Relaxed structures: GaSb/AlSb on In0.75Ga0.25As(001)

Each layer is strained to the substrate's lattice, and an alloy is one quasirandom cell.

A superlattice of the two layers (Al6Ga6Sb12), relaxed in r2SCAN:
24
Lattice="4.2264 0 0 0 4.2264 0 0 0 37.717" pbc="T T T"
Ga 0 0 0.764
Sb 2.113 0 2.322
Ga 2.113 2.113 3.881
Sb 0 2.113 5.439
Ga 0 0 6.996
Sb 2.113 0 8.555
Ga 2.113 2.113 10.113
Sb 0 2.113 11.67
Ga 0 0 13.227
Sb 2.113 0 14.784
Ga 2.113 2.113 16.341
Sb 0 2.113 17.902
Al 0 0 19.484
Sb 2.113 0 21.069
Al 2.113 2.113 22.653
Sb 0 2.113 24.238
Al 0 0 25.822
Sb 2.113 0 27.407
Al 2.113 2.113 28.993
Sb 0 2.113 30.578
Al 0 0 32.164
Sb 2.113 0 33.75
Al 2.113 2.113 35.336
Sb 0 2.113 36.919
